Relaxed structures: I4/mmm Y2BiO2(101) on P63/m Ti3Se4(10-10)

5 cells of Y2BiO2(101) on 4 of Ti3Se4(10-10), with [1-5-1] along [1-216]; the film is strained by +2.4% and +2.3% in the plane and −2.2% along its normal. The learned potential PET-MAD placed the film on the substrate, for up to three pairs of terminations. DFT then relaxed up to 6 Å on each side of the interface, with the rest of the substrate held and the rest of the film rigid, and the same atoms of each slab alone.

The interface (20 Bi, 40 O, 64 Se, 48 Ti and 40 Y atoms), relaxed in r2SCAN+rVV10:
212
Lattice="7.136 9.8573 0 -7.136 9.8573 0 0 0 43.2" pbc="T T F"
Se 0.892 1.861 6.501
Se -0.893 4.933 6.544
Se 2.675 4.933 6.544
Se -2.676 11.718 6.501
Se 0.892 11.718 6.501
Se 4.46 11.718 6.501
Se -0.893 14.79 6.544
Se 2.675 14.79 6.544
Se -4.462 8.451 6.905
Se -0.894 8.451 6.905
Se 2.674 8.451 6.905
Se -0.894 18.308 6.905
Ti -2.677 6.661 7.266
Ti 0.891 6.661 7.266
Ti 4.459 6.661 7.266
Ti 0.891 16.518 7.266
Ti -4.462 10.856 8.049
Ti -0.894 10.856 8.049
Ti 2.674 10.856 8.049
Ti 6.242 10.856 8.049
Ti -2.678 3.801 8.13
Ti 0.89 3.801 8.13
Ti -2.678 13.659 8.13
Ti 0.89 13.659 8.13
Ti -4.46 7.875 9.426
Ti -0.892 7.875 9.426
Ti 2.676 7.875 9.426
Ti -0.892 17.732 9.426
Se -2.678 6.035 9.636
Se 0.89 6.035 9.636
Se -6.246 9.776 9.594
Se -2.678 9.776 9.594
Se 0.89 9.776 9.594
Se 4.458 9.776 9.594
Se -2.678 15.892 9.636
Se 0.89 15.892 9.636
Se -0.895 2.919 9.743
Se -4.463 12.776 9.743
Se -0.895 12.777 9.743
Se 2.673 12.777 9.743
Ti -4.46 10.613 11.298
Ti -0.892 10.613 11.298
Ti 2.676 10.613 11.298
Ti 6.244 10.613 11.298
Se -4.46 8.146 11.999
Se -0.892 8.146 11.999
Se 2.676 8.146 11.999
Se -0.892 18.003 11.999
Se 0.892 1.712 12.835
Se -2.676 11.569 12.835
Se 0.892 11.569 12.835
Se 4.46 11.569 12.835
Ti -6.244 9.101 13.537
Ti -2.676 9.101 13.537
Ti 0.892 9.101 13.537
Ti 4.46 9.101 13.537
Se -2.676 6.899 14.994
Se 0.892 6.899 14.994
Se 4.46 6.899 14.994
Se 0.892 16.757 14.994
Se -4.46 9.857 15.263
Se -0.892 9.857 15.263
Se 2.676 9.857 15.263
Se 6.244 9.857 15.263
Se -0.892 3.682 15.412
Se -4.46 13.54 15.412
Se -0.892 13.54 15.412
Se 2.676 13.54 15.412
Ti 0.892 1.873 15.471
Ti -2.676 11.73 15.471
Ti 0.892 11.73 15.471
Ti 4.46 11.73 15.471
Ti 2.68 6.029 16.572
Ti -0.905 6.068 16.583
Ti -0.894 15.903 16.591
Ti 2.694 15.876 16.605
Ti -6.275 8.726 16.784
Ti -2.69 8.746 16.774
Ti 0.899 8.75 16.759
Ti 4.5 8.739 16.774
Ti -0.884 3.085 17.875
Se 0.899 11.095 17.947
Ti -4.516 12.925 17.884
Ti -0.891 12.891 17.908
Ti 2.689 12.901 17.866
Se 0.855 1.241 17.955
Se -2.709 11.114 17.964
Se 4.493 11.11 17.962
Se 0.864 4.966 18.109
Se -2.679 14.756 18.112
Se 0.874 14.752 18.124
Se -2.64 4.942 18.156
Se -0.884 7.938 18.339
Se 2.704 7.887 18.327
Se -4.477 7.872 18.36
Se -0.894 17.691 18.417
Ti 2.686 5.707 19.819
Ti -0.81 5.852 19.862
Ti -0.928 15.423 19.885
Ti 2.661 15.496 19.867
Se 2.658 12.948 20.47
Se -4.763 13.07 20.502
Se -0.894 12.917 20.752
Se -0.878 3.539 20.943
Se 1.004 7.117 21.217
Se -2.714 6.994 21.273
Se 4.477 6.638 21.45
Se 0.888 16.228 21.524
Ti -2.973 14.004 21.741
Ti -3.051 4.59 21.814
Ti 1.093 4.83 22.112
Ti 1.222 13.858 22.238
Y -0.842 7.438 23.405
Y -1.123 11.474 23.557
O 0.096 5.29 23.697
O -0.298 9.506 23.694
O 0.001 13.501 23.705
Y -1.065 15.621 23.695
Y -1.059 3.275 23.805
Y 5.888 9.449 23.811
O -0.134 1.408 23.912
O -0.198 17.511 23.994
Bi -3.758 13.585 24.351
Bi 3.243 11.752 24.518
Bi 3.292 14.975 24.537
Bi 3.243 7.696 25.135
Bi -3.858 9.392 25.214
O -0.426 7.419 25.561
O -0.475 11.5 25.6
O -0.401 15.396 25.748
O -0.299 3.517 25.793
Y 0.532 9.469 25.77
O 6.623 9.48 25.828
Y 0.653 1.479 26.006
Y 0.673 5.504 25.958
Y 0.587 13.436 25.96
Y 0.601 17.42 26.019
Y -2.023 3.539 27.24
Y -1.988 7.51 27.189
Y -2.043 11.405 27.224
Y -2.068 15.409 27.238
Y 5.016 9.466 27.296
O -1.03 1.585 27.526
O -0.982 5.522 27.47
O -0.927 9.462 27.46
O -1.046 13.404 27.482
O -1.022 17.352 27.543
Bi 2.244 3.555 28.612
Bi 2.244 7.533 28.57
Bi -4.848 9.467 28.561
Bi 2.215 11.46 28.621
Bi 2.232 15.356 28.631
O -1.501 3.554 29.357
O -1.501 7.497 29.357
O 5.635 9.468 29.357
O -1.501 11.44 29.357
O -1.501 15.383 29.357
Y -0.458 1.569 29.66
Y -0.458 5.512 29.66
Y -0.458 9.455 29.66
Y -0.458 13.398 29.66
Y -0.458 17.341 29.66
Y 3.986 5.548 30.845
Y -3.15 7.519 30.845
Y 3.986 9.491 30.845
Y -3.15 11.462 30.845
Y 3.986 13.434 30.845
O -2.108 5.533 31.148
O 5.028 7.504 31.148
O -2.108 9.476 31.148
O 5.028 11.447 31.148
O -2.108 13.419 31.148
Bi 1.214 3.559 32.069
Bi 1.214 7.502 32.069
Bi -5.922 9.474 32.069
Bi 1.214 11.445 32.069
Bi 1.214 15.388 32.069
O -2.604 7.508 33.01
O 4.532 9.479 33.01
O -2.604 11.451 33.01
O 4.532 13.422 33.01
O -2.604 15.393 33.01
Y -1.493 5.537 33.227
Y -1.493 9.48 33.227
Y 5.643 11.452 33.227
Y -1.493 13.423 33.227
Y -1.493 17.366 33.227
Y 3.046 5.536 34.673
Y -4.09 7.508 34.673
Y 3.046 9.479 34.673
Y -4.09 11.451 34.673
Y 3.046 13.422 34.673
O -3.062 5.537 34.829
O 4.074 7.509 34.829
O -3.062 9.48 34.829
O 4.074 11.452 34.829
O -3.062 13.423 34.829
Bi 0.353 3.568 35.472
Bi 0.353 7.511 35.472
Bi -6.783 9.483 35.472
Bi 0.353 11.454 35.472
Bi 0.353 15.397 35.472
Y -2.188 5.537 36.726
Y 4.948 7.509 36.726
Y -2.188 9.48 36.726
Y 4.948 11.452 36.726
Y -2.188 13.423 36.726
O -3.115 7.509 36.773
O 4.021 9.48 36.773
O -3.115 11.451 36.773
O 4.021 13.423 36.773
O -3.115 15.394 36.773

The strained slab of I4/mmm Y2BiO2(101) alone (20 Bi, 40 O and 40 Y atoms), relaxed in r2SCAN+rVV10:
100
Lattice="7.136 9.8573 0 -7.136 9.8573 0 0 0 26.88" pbc="T T F"
O -0.607 1.561 6.896
Y -1.552 3.533 6.949
O -0.616 5.507 6.896
O -0.617 9.447 6.896
Y 5.587 9.45 6.949
O -0.613 13.389 6.895
Y -1.548 15.365 6.949
O -0.606 17.335 6.896
Y -1.561 7.476 6.953
Y -1.558 11.418 6.951
Bi 3.108 7.47 8.145
Bi -4.029 9.448 8.156
Bi 3.11 11.416 8.15
Bi -4.028 13.41 8.151
Bi 3.109 15.337 8.156
O -0.639 3.533 8.845
O -0.646 7.477 8.846
O 6.494 9.448 8.846
O -0.647 11.419 8.845
O -0.64 15.363 8.845
Y 0.376 1.562 8.95
Y 0.371 5.507 8.947
Y 0.369 9.449 8.948
Y 0.371 13.39 8.947
Y 0.374 17.334 8.95
Y -2.171 3.534 10.477
Y -2.173 7.476 10.481
Y 4.964 9.449 10.479
Y -2.179 11.42 10.48
Y -2.175 15.362 10.478
O -1.068 1.562 10.682
O -1.07 5.507 10.682
O -1.072 9.449 10.682
O -1.072 13.391 10.682
O -1.07 17.335 10.682
Bi 2.139 3.542 11.903
Bi 2.139 7.49 11.904
Bi -4.997 9.449 11.904
Bi 2.137 11.427 11.907
Bi 2.137 15.365 11.907
O -1.551 3.539 12.558
O -1.551 7.481 12.558
O 5.585 9.453 12.558
O -1.551 11.424 12.558
O -1.551 15.367 12.558
Y -0.508 1.554 12.862
Y -0.508 5.497 12.862
Y -0.508 9.44 12.862
Y -0.508 13.383 12.862
Y -0.508 17.326 12.862
Y 3.936 5.532 14.047
Y -3.2 7.504 14.047
Y 3.936 9.475 14.047
Y -3.2 11.447 14.047
Y 3.936 13.418 14.047
O -2.157 5.518 14.35
O 4.979 7.489 14.35
O -2.157 9.461 14.35
O 4.979 11.432 14.35
O -2.157 13.403 14.35
Bi 1.165 3.544 15.271
Bi 1.165 7.487 15.271
Bi -5.971 9.459 15.271
Bi 1.165 11.43 15.271
Bi 1.165 15.373 15.271
O -2.653 7.492 16.212
O 4.482 9.464 16.212
O -2.653 11.435 16.212
O 4.482 13.407 16.212
O -2.653 15.378 16.212
Y -1.542 5.522 16.428
Y -1.542 9.465 16.428
Y 5.594 11.436 16.428
Y -1.542 13.408 16.428
Y -1.542 17.351 16.428
Y 2.997 5.521 17.875
Y -4.139 7.493 17.875
Y 2.997 9.464 17.875
Y -4.139 11.436 17.875
Y 2.997 13.407 17.875
O -3.112 5.522 18.03
O 4.024 7.494 18.03
O -3.112 9.465 18.03
O 4.024 11.436 18.03
O -3.112 13.408 18.03
Bi 0.304 3.553 18.674
Bi 0.304 7.496 18.674
Bi -6.832 9.468 18.674
Bi 0.304 11.439 18.674
Bi 0.304 15.382 18.674
Y -2.237 5.522 19.928
Y 4.898 7.494 19.928
Y -2.237 9.465 19.928
Y 4.898 11.437 19.928
Y -2.237 13.408 19.928
O 3.972 5.522 19.974
O -3.164 7.493 19.974
O 3.972 9.465 19.974
O -3.164 11.436 19.974
O 3.972 13.408 19.974

The interface (20 Bi, 40 O, 64 Se, 48 Ti and 40 Y atoms), relaxed in r2SCAN+rVV10:
212
Lattice="7.136 9.8573 0 -7.136 9.8573 0 0 0 44.8" pbc="T T F"
Se 0.892 1.861 7.196
Se -0.893 4.933 7.24
Se 2.675 4.933 7.24
Se -2.676 11.718 7.196
Se 0.892 11.718 7.196
Se 4.46 11.718 7.196
Se -0.893 14.79 7.24
Se 2.675 14.79 7.24
Se -4.462 8.451 7.6
Se -0.894 8.451 7.6
Se 2.674 8.451 7.6
Se -0.894 18.308 7.6
Ti -2.677 6.661 7.962
Ti 0.891 6.661 7.962
Ti 4.459 6.661 7.962
Ti 0.891 16.518 7.962
Ti -4.462 10.856 8.744
Ti -0.894 10.856 8.744
Ti 2.674 10.856 8.744
Ti 6.242 10.856 8.744
Ti -2.678 3.801 8.826
Ti 0.89 3.801 8.826
Ti -2.678 13.659 8.826
Ti 0.89 13.659 8.826
Ti -4.46 7.875 10.122
Ti -0.892 7.875 10.122
Ti 2.676 7.875 10.122
Ti -0.892 17.732 10.122
Se -2.678 6.035 10.332
Se 0.89 6.035 10.332
Se -6.246 9.776 10.29
Se -2.678 9.776 10.29
Se 0.89 9.776 10.29
Se 4.458 9.776 10.29
Se -2.678 15.892 10.332
Se 0.89 15.892 10.332
Se -0.895 2.919 10.438
Se -4.463 12.776 10.438
Se -0.895 12.777 10.438
Se 2.673 12.777 10.438
Ti -4.46 10.613 11.994
Ti -0.892 10.613 11.994
Ti 2.676 10.613 11.994
Ti 6.244 10.613 11.994
Se -4.46 8.146 12.695
Se -0.892 8.146 12.695
Se 2.676 8.146 12.695
Se -0.892 18.003 12.695
Se 0.892 1.712 13.531
Se -2.676 11.569 13.531
Se 0.892 11.569 13.531
Se 4.46 11.569 13.531
Ti -6.244 9.101 14.232
Ti -2.676 9.101 14.232
Ti 0.892 9.101 14.232
Ti 4.46 9.101 14.232
Se -2.676 6.899 15.69
Se 0.892 6.899 15.69
Se 4.46 6.899 15.69
Se 0.892 16.757 15.69
Se -4.46 9.857 15.958
Se -0.892 9.857 15.958
Se 2.676 9.857 15.958
Se 6.244 9.857 15.958
Se -0.892 3.682 16.108
Se -4.46 13.54 16.108
Se -0.892 13.54 16.108
Se 2.676 13.54 16.108
Ti 0.892 1.873 16.167
Ti -2.676 11.73 16.167
Ti 0.892 11.73 16.167
Ti 4.46 11.73 16.167
Ti -0.902 6.024 17.288
Ti 2.696 6.06 17.269
Ti -0.913 15.881 17.294
Ti 2.687 15.892 17.283
Ti 0.886 8.752 17.447
Ti -6.219 8.737 17.464
Ti -2.71 8.731 17.475
Ti 4.471 8.752 17.464
Ti -4.455 12.919 18.546
Ti -0.839 3.069 18.599
Se 0.874 11.095 18.64
Ti -0.917 12.903 18.558
Ti 2.668 12.89 18.604
Se -6.205 11.098 18.652
Se -2.706 11.096 18.661
Se 4.488 11.118 18.663
Se 0.941 4.942 18.798
Se -2.716 14.783 18.846
Se 0.877 14.755 18.79
Se -2.674 4.9 18.856
Se -0.901 7.896 19.026
Se 2.666 7.922 19.022
Se -0.876 17.75 19.043
Se -4.478 7.834 19.09
Ti -0.791 5.737 20.512
Ti 2.612 5.806 20.545
Ti -0.893 15.559 20.535
Ti 2.567 15.426 20.568
Se -0.882 13.06 21.146
Se -0.509 3.239 21.241
Se 2.522 12.874 21.405
Se 4.453 6.987 21.897
Se 0.858 7.132 21.91
Se -4.417 13.461 21.898
Se -2.732 6.566 22.01
Ti -2.532 4.126 22.159
Se 0.916 16.391 22.193
Ti -2.247 14.479 22.651
Ti 0.759 4.879 22.89
Ti 0.716 14.005 22.861
Y 2.517 7.71 24.333
Bi -1.308 12.027 24.3
O 1.861 13.857 24.415
O 1.699 5.474 24.484
O 1.883 9.762 24.484
Y 2.789 11.669 24.56
Bi -1.524 3.631 24.699
Bi -1.411 7.849 24.747
Bi 5.481 9.508 24.678
Y -4.096 6.043 24.764
O -4.964 7.958 24.803
O -5.022 11.661 24.85
Bi -1.64 15.976 24.961
Y -3.942 9.808 25.14
Y -4.121 13.544 25.091
Y 0.603 9.753 26.262
Y 0.58 1.798 26.415
Y 0.48 5.788 26.398
O 1.703 7.707 26.434
Y 0.628 13.77 26.356
Y 0.678 17.71 26.379
O 1.729 11.793 26.459
O 1.73 15.693 26.567
O 1.563 3.83 26.695
O -5.425 9.777 26.744
Bi -2.103 11.866 27.449
Bi -2.161 7.87 27.729
Bi 4.926 9.758 27.741
Bi -2.258 3.89 27.919
Bi -2.249 15.651 27.98
O 1.174 9.768 28.414
O 1.229 1.869 28.543
O 1.173 5.837 28.486
O 1.199 13.705 28.474
O 1.224 17.641 28.527
Y 2.217 7.798 28.669
Y 2.23 11.721 28.7
Y 2.232 3.85 28.801
Y 2.251 15.688 28.768
Y -4.853 9.759 28.863
Y -0.398 1.887 30.031
Y -0.398 5.83 30.031
Y -0.398 9.773 30.031
Y -0.398 13.715 30.031
Y -0.398 17.658 30.031
O 0.645 3.843 30.334
O 0.645 7.786 30.334
O -6.491 9.758 30.334
O 0.645 11.729 30.334
O 0.645 15.672 30.334
Bi 3.967 5.813 31.256
Bi -3.169 7.784 31.256
Bi 3.967 9.756 31.256
Bi -3.169 11.727 31.256
Bi 3.967 13.699 31.256
O 0.161 1.864 32.168
O 0.161 5.807 32.168
O 0.161 9.75 32.168
O 0.161 13.693 32.168
O 0.161 17.636 32.168
Y 1.203 3.823 32.471
Y 1.203 7.766 32.471
Y -5.933 9.737 32.471
Y 1.203 11.709 32.471
Y 1.203 15.652 32.471
Y -1.555 5.804 33.553
Y 5.581 7.775 33.553
Y -1.555 9.747 33.553
Y 5.581 11.718 33.553
Y -1.555 13.69 33.553
O -0.529 3.834 33.951
O -0.529 7.777 33.951
O 6.607 9.748 33.951
O -0.529 11.719 33.951
O -0.529 15.662 33.951
Bi 2.684 5.809 35.209
Bi -4.452 7.78 35.209
Bi 2.684 9.751 35.209
Bi -4.452 11.723 35.209
Bi 2.684 13.694 35.209
O -1.033 1.862 35.783
O -1.033 5.805 35.783
O -1.033 9.748 35.783
O -1.033 13.691 35.783
O -1.033 17.634 35.783
Y -0.046 3.834 36.063
Y -0.046 7.777 36.063
Y -0.046 11.72 36.063
Y -0.046 15.663 36.063
Y -0.046 19.606 36.063
Y -2.584 5.805 37.201
Y 4.552 7.777 37.201
Y -2.584 9.748 37.201
Y 4.552 11.72 37.201
Y -2.584 13.691 37.201
O -1.681 3.833 37.643
O -1.68 7.776 37.643
O 5.455 9.748 37.643
O -1.68 11.719 37.643
O -1.681 15.662 37.643

The strained slab of I4/mmm Y2BiO2(101) alone (20 Bi, 40 O and 40 Y atoms), relaxed in r2SCAN+rVV10:
100
Lattice="7.136 9.8573 0 -7.136 9.8573 0 0 0 26.88" pbc="T T F"
Bi -1.32 3.823 6.9
Bi -1.32 7.768 6.899
Bi 5.815 9.74 6.9
Bi -1.32 11.712 6.899
Bi -1.321 15.652 6.899
O 2.226 5.795 7.074
O -4.91 7.766 7.075
O 2.226 9.738 7.074
O -4.909 11.709 7.074
O 2.226 13.681 7.074
Y -3.996 5.795 7.335
Y 3.139 7.766 7.334
Y -3.996 9.737 7.334
Y 3.139 11.709 7.333
Y -3.997 13.681 7.334
Y 0.71 1.852 8.631
Y 0.709 5.795 8.631
Y 0.71 9.738 8.631
Y 0.71 13.681 8.631
Y 0.71 17.624 8.631
O 1.739 3.824 8.981
O 1.739 7.767 8.981
O -5.396 9.738 8.981
O 1.74 11.71 8.981
O 1.739 15.653 8.981
Bi -2.16 3.828 9.895
Bi -2.159 7.771 9.894
Bi 4.976 9.741 9.896
Bi -2.159 11.715 9.894
Bi -2.16 15.656 9.895
O 1.197 1.852 10.834
O 1.197 5.795 10.834
O 1.197 9.738 10.834
O 1.197 13.681 10.834
O 1.197 17.624 10.834
Y 2.233 3.824 11.113
Y 2.233 7.767 11.113
Y -4.903 9.739 11.113
Y 2.233 11.71 11.113
Y 2.233 15.653 11.113
Y -0.439 1.863 12.331
Y -0.439 5.806 12.331
Y -0.439 9.749 12.331
Y -0.439 13.692 12.331
Y -0.439 17.634 12.331
O 0.604 3.82 12.634
O 0.604 7.763 12.634
O -6.532 9.734 12.634
O 0.604 11.705 12.634
O 0.604 15.648 12.634
Bi 3.926 5.789 13.555
Bi -3.21 7.761 13.555
Bi 3.926 9.732 13.555
Bi -3.21 11.703 13.555
Bi 3.926 13.675 13.555
O 0.12 1.841 14.467
O 0.119 5.783 14.467
O 0.12 9.726 14.467
O 0.12 13.669 14.467
O 0.119 17.612 14.467
Y 1.162 3.799 14.771
Y 1.162 7.742 14.771
Y -5.974 9.713 14.771
Y 1.162 11.685 14.771
Y 1.162 15.628 14.771
Y -1.596 5.78 15.852
Y 5.54 7.752 15.852
Y -1.596 9.723 15.852
Y 5.54 11.694 15.852
Y -1.596 13.666 15.852
O -0.57 3.81 16.25
O -0.57 7.753 16.25
O 6.566 9.724 16.25
O -0.57 11.696 16.25
O -0.57 15.639 16.25
Bi 2.643 5.785 17.509
Bi -4.493 7.756 17.509
Bi 2.643 9.728 17.509
Bi -4.493 11.699 17.509
Bi 2.643 13.67 17.509
O -1.074 1.838 18.083
O -1.074 5.781 18.083
O -1.074 9.724 18.083
O -1.074 13.667 18.083
O -1.074 17.61 18.083
Y -0.087 3.81 18.363
Y -0.087 7.753 18.363
Y -0.087 11.696 18.363
Y -0.087 15.639 18.363
Y -0.087 19.582 18.363
Y -2.625 5.781 19.5
Y 4.511 7.753 19.5
Y -2.625 9.724 19.5
Y 4.511 11.696 19.5
Y -2.625 13.667 19.5
O -1.722 3.809 19.943
O -1.722 7.752 19.943
O 5.414 9.724 19.943
O -1.722 11.695 19.943
O -1.722 15.638 19.943

The interface (20 Bi, 40 O, 64 Se, 48 Ti and 40 Y atoms), relaxed in r2SCAN+rVV10:
212
Lattice="7.136 9.8573 0 -7.136 9.8573 0 0 0 43.2" pbc="T T F"
Se 0.892 1.861 6.746
Se -2.676 11.718 6.746
Se 0.892 11.718 6.746
Se 4.46 11.718 6.746
Se -0.893 4.933 6.79
Se 2.675 4.933 6.79
Se -0.893 14.79 6.79
Se 2.675 14.79 6.79
Se -4.462 8.451 7.15
Se -0.894 8.451 7.15
Se 2.674 8.451 7.15
Se -0.894 18.308 7.15
Ti -2.677 6.661 7.512
Ti 0.891 6.661 7.512
Ti 4.459 6.661 7.512
Ti 0.891 16.518 7.512
Ti -4.462 10.856 8.294
Ti -0.894 10.856 8.294
Ti 2.674 10.856 8.294
Ti 6.242 10.856 8.294
Ti -2.678 3.801 8.376
Ti 0.89 3.801 8.376
Ti -2.678 13.659 8.376
Ti 0.89 13.659 8.376
Ti -4.46 7.875 9.671
Ti -0.892 7.875 9.671
Ti 2.676 7.875 9.671
Ti -0.892 17.732 9.671
Se -6.246 9.776 9.84
Se -2.678 9.776 9.84
Se 0.89 9.776 9.84
Se 4.458 9.776 9.84
Se -2.678 6.035 9.882
Se 0.89 6.035 9.882
Se -2.678 15.892 9.882
Se 0.89 15.892 9.882
Se -0.895 2.919 9.988
Se -4.463 12.776 9.988
Se -0.895 12.777 9.988
Se 2.673 12.777 9.988
Ti -4.46 10.613 11.544
Ti -0.892 10.613 11.544
Ti 2.676 10.613 11.544
Ti 6.244 10.613 11.544
Se -4.46 8.146 12.245
Se -0.892 8.146 12.245
Se 2.676 8.146 12.245
Se -0.892 18.003 12.245
Se 0.892 1.712 13.081
Se -2.676 11.569 13.081
Se 0.892 11.569 13.081
Se 4.46 11.569 13.081
Ti -6.244 9.101 13.782
Ti -2.676 9.101 13.782
Ti 0.892 9.101 13.782
Ti 4.46 9.101 13.782
Se -2.676 6.899 15.24
Se 0.892 6.899 15.24
Se 4.46 6.899 15.24
Se 0.892 16.757 15.24
Se -4.46 9.857 15.508
Se -0.892 9.857 15.508
Se 2.676 9.857 15.508
Se 6.244 9.857 15.508
Ti 0.892 1.873 15.717
Se -0.892 3.682 15.658
Ti -2.676 11.73 15.717
Ti 0.892 11.73 15.717
Ti 4.46 11.73 15.717
Se -4.46 13.54 15.658
Se -0.892 13.54 15.658
Se 2.676 13.54 15.658
Ti -0.857 6.03 16.833
Ti 2.656 6.058 16.824
Ti -0.882 15.874 16.849
Ti 2.647 15.889 16.833
Ti -6.22 8.72 17.046
Ti 0.884 8.747 17.019
Ti -2.718 8.752 16.99
Ti 4.482 8.756 16.992
Ti -0.846 3.082 18.139
Ti -4.48 12.949 18.131
Ti -0.928 12.921 18.142
Ti 2.707 12.89 18.147
Se -6.213 11.103 18.205
Se -2.714 11.115 18.201
Se 0.883 11.114 18.212
Se 4.513 11.106 18.188
Se -2.669 4.888 18.288
Se -2.722 14.791 18.342
Se 0.921 4.994 18.437
Se 0.904 14.744 18.457
Se -4.43 7.836 18.642
Se -0.955 7.919 18.559
Se 2.716 7.946 18.565
Se -0.907 17.734 18.601
Ti -1.132 5.769 20.062
Ti 2.84 5.867 20.12
Ti -1.149 15.548 20.147
Ti 2.945 15.436 20.151
Se -0.709 3.273 20.755
Se 3.053 12.871 20.915
Se -1.165 12.985 20.852
Se -4.449 13.352 21.175
Se 0.787 7.253 21.265
Se 0.897 16.256 21.443
Se 4.473 7.156 21.707
Ti 0.933 13.826 21.7
Se -2.732 6.747 21.899
Ti 0.726 4.956 21.965
Ti -2.522 14.62 22.238
Ti -2.27 4.343 22.28
O 1.231 13.515 23.474
O 1.455 9.566 23.604
O 1.386 5.339 23.666
O -5.866 11.416 23.743
Y 2.311 7.567 23.77
Y 2.4 11.43 23.919
Y 2.309 15.777 23.938
O 1.312 17.639 23.854
Y 2.353 3.331 24.164
Y -4.838 9.586 24.174
Y -0.193 5.554 25.244
Y -0.12 9.534 25.18
Bi 4.369 13.654 25.152
Y -0.325 1.632 25.272
Y -0.16 13.505 25.258
Y -0.307 17.463 25.282
O 0.837 7.523 25.418
O 0.903 11.547 25.468
O 0.842 15.472 25.521
O 0.788 3.576 25.621
O -6.419 9.574 25.644
Bi -2.809 15.209 25.61
Bi 4.138 9.482 26.035
Bi -2.798 11.444 25.984
Bi -2.908 7.887 26.137
O 0.247 9.539 27.332
O 0.175 1.668 27.412
O 0.203 5.597 27.378
O 0.261 13.477 27.385
O 0.19 17.409 27.393
Y 1.224 7.577 27.706
Y 1.241 11.484 27.745
Y 1.23 3.606 27.787
Y -5.909 9.54 27.78
Y 1.222 15.477 27.758
Y -1.517 5.605 28.852
Y -1.517 9.548 28.852
Y 5.619 11.52 28.852
Y -1.517 13.491 28.852
Y -1.517 17.434 28.852
O -0.474 3.619 29.155
O -0.474 7.562 29.155
O 6.662 9.534 29.155
O -0.474 11.505 29.155
O -0.474 15.448 29.155
Bi 2.848 5.589 30.076
Bi -4.288 7.56 30.076
Bi 2.848 9.531 30.076
Bi -4.288 11.503 30.076
Bi 2.848 13.474 30.076
O -0.958 1.64 30.989
O -0.958 5.583 30.989
O -0.958 9.526 30.989
O -0.958 13.469 30.989
O -0.958 17.412 30.989
Y 0.084 3.599 31.292
Y 0.084 7.542 31.292
Y 0.084 11.485 31.292
Y 0.084 15.427 31.292
Y 0.084 19.37 31.292
Y -2.607 5.579 32.469
Y 4.529 7.55 32.469
Y -2.607 9.522 32.469
Y 4.529 11.493 32.469
Y -2.607 13.465 32.469
O -1.569 3.608 32.788
O -1.569 7.551 32.788
O 5.566 9.523 32.788
O -1.569 11.494 32.788
O -1.57 15.437 32.788
Bi 1.797 5.578 33.706
Bi -5.339 7.549 33.706
Bi 1.797 9.521 33.706
Bi -5.339 11.492 33.706
Bi 1.797 13.464 33.706
O -2.109 5.58 34.626
O 5.027 7.551 34.626
O -2.109 9.523 34.626
O 5.027 11.494 34.626
O -2.109 13.466 34.626
Y -1.086 3.61 34.981
Y -1.086 7.553 34.981
Y 6.05 9.525 34.981
Y -1.086 11.496 34.981
Y -1.086 15.439 34.981
Y -3.537 5.579 36.246
Y 3.599 7.55 36.246
Y -3.537 9.522 36.246
Y 3.599 11.493 36.246
Y -3.537 13.464 36.246
O -2.607 3.608 36.532
O -2.607 7.551 36.532
O 4.529 9.523 36.532
O -2.607 11.494 36.532
O -2.607 15.437 36.532
Bi 0.948 1.643 36.688
Bi 0.948 5.586 36.688
Bi 0.948 9.529 36.688
Bi 0.948 13.472 36.688
Bi 0.948 17.415 36.688

The strained slab of I4/mmm Y2BiO2(101) alone (20 Bi, 40 O and 40 Y atoms), relaxed in r2SCAN+rVV10:
100
Lattice="7.136 9.8573 0 -7.136 9.8573 0 0 0 26.88" pbc="T T F"
O 1.221 5.668 6.915
O 1.318 9.624 6.937
O -5.81 11.572 6.939
O 1.473 13.556 6.97
O 1.478 17.497 6.972
Y 2.17 3.71 7.327
Y 2.164 7.629 7.323
Y -4.807 9.632 7.418
Y 2.321 11.564 7.414
Y 2.415 15.526 7.462
Y -0.28 1.696 8.541
Y -0.286 9.643 8.541
Y -0.167 13.576 8.532
Y -0.162 17.479 8.532
Y -0.351 5.668 8.551
O 0.689 3.694 8.818
O 0.686 7.644 8.817
O -6.351 9.612 8.844
O 0.78 11.584 8.843
O 0.846 15.526 8.857
Bi -2.894 15.538 9.084
Bi 4.224 9.309 9.173
Bi -2.913 11.886 9.18
Bi -2.917 7.771 9.291
Bi 4.22 13.412 9.284
O 0.212 1.711 10.657
O 0.205 5.669 10.651
O 0.211 9.628 10.656
O 0.236 13.566 10.67
O 0.237 17.488 10.67
Y 1.213 3.691 11.031
Y 1.212 7.649 11.03
Y -5.899 9.602 11.067
Y 1.235 11.596 11.066
Y 1.254 15.528 11.086
Y -1.522 5.681 12.131
Y -1.522 9.624 12.131
Y 5.614 11.596 12.131
Y -1.522 13.567 12.131
Y -1.522 17.51 12.131
O -0.48 3.695 12.434
O -0.48 7.638 12.434
O 6.656 9.609 12.434
O -0.48 11.581 12.434
O -0.48 15.524 12.434
Bi 2.842 5.665 13.355
Bi -4.294 7.636 13.355
Bi 2.842 9.607 13.355
Bi -4.294 11.579 13.355
Bi 2.842 13.55 13.355
O -0.964 1.716 14.268
O -0.964 5.659 14.268
O -0.964 9.602 14.268
O -0.964 13.545 14.268
O -0.964 17.488 14.268
Y 0.079 3.675 14.571
Y 0.079 7.617 14.571
Y 0.079 11.56 14.571
Y 0.079 15.503 14.571
Y 0.079 19.446 14.571
Y -2.612 5.655 15.748
Y 4.524 7.626 15.748
Y -2.612 9.598 15.748
Y 4.524 11.569 15.748
Y -2.612 13.541 15.748
O -1.575 3.684 16.067
O -1.575 7.627 16.067
O 5.561 9.598 16.067
O -1.575 11.57 16.067
O -1.575 15.513 16.067
Bi 1.792 5.654 16.985
Bi -5.344 7.625 16.985
Bi 1.792 9.597 16.985
Bi -5.344 11.568 16.985
Bi 1.792 13.54 16.985
O -2.114 5.656 17.905
O 5.022 7.627 17.905
O -2.114 9.599 17.905
O 5.022 11.57 17.905
O -2.114 13.541 17.905
Y -1.091 3.686 18.26
Y -1.091 7.629 18.26
Y 6.045 9.601 18.26
Y -1.091 11.572 18.26
Y -1.091 15.515 18.26
Y -3.542 5.655 19.524
Y 3.594 7.626 19.524
Y -3.542 9.597 19.524
Y 3.594 11.569 19.524
Y -3.542 13.54 19.524
O -2.613 3.684 19.811
O -2.613 7.627 19.811
O 4.523 9.598 19.811
O -2.613 11.57 19.811
O -2.613 15.513 19.811
Bi 0.942 1.719 19.967
Bi 0.942 5.662 19.967
Bi 0.942 9.605 19.967
Bi 0.942 13.548 19.967
Bi 0.942 17.491 19.967
